Relaxed surfaces of Ag2GeTe2S (Cmc21)

Miller indices refer to the conventional cell with roughly a = 13.3 Å, b = 7.5 Å, c = 7.0 Å. A slab's termination, or an adsorbate's site, needn't be the most stable one. Unless it was free, the lattice is the bulk crystal's, which may come from another functional.

A (100) slab with O added as an adsorbate (Ag8Ge4OS4Te8), relaxed in RPBE with the first 16 atoms held:
25
Lattice="7.0528 0 0 0 7.582 0 0 0 25.5209" pbc="T T F"
Te 0.712 1.524 5.903
Te 4.239 6.058 5.903
Ag 3.304 0.968 6.765
Ag 6.83 6.614 6.765
Ge 0.068 2.691 8.12
Ge 3.594 4.891 8.12
S 4.61 2.76 8.168
S 1.083 4.822 8.168
Ag 3.574 1.325 10.119
Ag 0.048 6.257 10.119
Te 0.767 1.416 10.297
Te 4.293 6.166 10.297
Te 4.293 2.375 12.724
Te 0.767 5.207 12.724
Ag 0.048 2.466 12.902
Ag 3.574 5.116 12.902
S 4.606 6.598 14.734
S 1.127 1.054 14.816
Ge 7.024 6.587 14.819
Ge 3.62 1.153 14.921
Ag 3.664 4.774 16.238
O 7.033 6.1 16.547
Ag 7.044 2.549 16.566
Te 4.377 2.189 17.169
Te 1.245 4.8 17.484

A (100) slab with O added as an adsorbate (Ag8Ge4OS4Te8), relaxed in RPBE with the first 16 atoms held:
25
Lattice="7.0528 0 0 0 7.582 0 0 0 25.5209" pbc="T T F"
Te 0.712 1.524 5.903
Te 4.239 6.058 5.903
Ag 3.304 0.968 6.765
Ag 6.83 6.614 6.765
Ge 0.068 2.691 8.12
Ge 3.594 4.891 8.12
S 4.61 2.76 8.168
S 1.083 4.822 8.168
Ag 3.574 1.325 10.119
Ag 0.048 6.257 10.119
Te 0.767 1.416 10.297
Te 4.293 6.166 10.297
Te 4.293 2.375 12.724
Te 0.767 5.207 12.724
Ag 0.048 2.466 12.902
Ag 3.574 5.116 12.902
S 4.521 6.489 14.831
S 1.052 1.088 14.88
Ge 3.514 1.135 14.888
Ge 0.069 6.532 14.88
O 4.187 5.881 16.194
Ag 6.704 2.889 16.425
Ag 2.542 4.005 16.901
Te 0.313 5.479 17.25
Te 4.211 1.908 17.253

A (100) slab with O added as an adsorbate (Ag8Ge4OS4Te8), relaxed in RPBE with the first 16 atoms held:
25
Lattice="7.0528 0 0 0 7.582 0 0 0 25.5209" pbc="T T F"
Te 0.712 1.524 5.903
Te 4.239 6.058 5.903
Ag 3.304 0.968 6.765
Ag 6.83 6.614 6.765
Ge 0.068 2.691 8.12
Ge 3.594 4.891 8.12
S 4.61 2.76 8.168
S 1.083 4.822 8.168
Ag 3.574 1.325 10.119
Ag 0.048 6.257 10.119
Te 0.767 1.416 10.297
Te 4.293 6.166 10.297
Te 4.293 2.375 12.724
Te 0.767 5.207 12.724
Ag 0.048 2.466 12.902
Ag 3.574 5.116 12.902
S 4.617 6.56 14.842
S 1.073 1.022 14.864
Ge 3.586 1.1 14.906
Ge 0.083 6.466 14.899
Ag 6.803 2.736 16.354
Ag 3.309 5.259 16.5
Te 0.594 5.281 17.131
Te 4.397 1.795 17.394
O 3.54 3.433 17.828

A (100) slab with CO added as an adsorbate (Ag8CGe4OS4Te8), relaxed in RPBE with the first 16 atoms held:
26
Lattice="7.0528 0 0 0 7.582 0 0 0 25.5209" pbc="T T F"
Te 0.712 1.524 5.903
Te 4.239 6.058 5.903
Ag 3.304 0.968 6.765
Ag 6.83 6.614 6.765
Ge 0.068 2.691 8.12
Ge 3.594 4.891 8.12
S 4.61 2.76 8.168
S 1.083 4.822 8.168
Ag 3.574 1.325 10.119
Ag 0.048 6.257 10.119
Te 0.767 1.416 10.297
Te 4.293 6.166 10.297
Te 4.293 2.375 12.724
Te 0.767 5.207 12.724
Ag 0.048 2.466 12.902
Ag 3.574 5.116 12.902
S 1.09 1.03 14.857
Ge 3.603 1.1 14.902
Ge 0.076 6.481 14.901
S 4.615 6.551 14.857
Ag 6.836 2.821 16.267
Ag 3.309 4.758 16.265
Te 4.243 2.264 17.122
Te 0.717 5.316 17.12
C 0.046 6.214 21.413
O 6.958 7.321 21.649

A (100) slab with CO added as an adsorbate (Ag8CGe4OS4Te8), relaxed in RPBE with the first 16 atoms held:
26
Lattice="7.0528 0 0 0 7.582 0 0 0 25.5209" pbc="T T F"
Te 0.712 1.524 5.903
Te 4.239 6.058 5.903
Ag 3.304 0.968 6.765
Ag 6.83 6.614 6.765
Ge 0.068 2.691 8.12
Ge 3.594 4.891 8.12
S 4.61 2.76 8.168
S 1.083 4.822 8.168
Ag 3.574 1.325 10.119
Ag 0.048 6.257 10.119
Te 0.767 1.416 10.297
Te 4.293 6.166 10.297
Te 4.293 2.375 12.724
Te 0.767 5.207 12.724
Ag 0.048 2.466 12.902
Ag 3.574 5.116 12.902
S 1.081 1.039 14.865
Ge 3.584 1.106 14.89
Ge 0.08 6.483 14.898
S 4.612 6.565 14.852
Ag 3.294 4.798 16.259
Ag 6.996 2.629 16.877
Te 4.197 2.294 17.111
Te 0.71 5.363 17.147
C 0.666 1.691 18.817
O 0.625 1.627 19.958
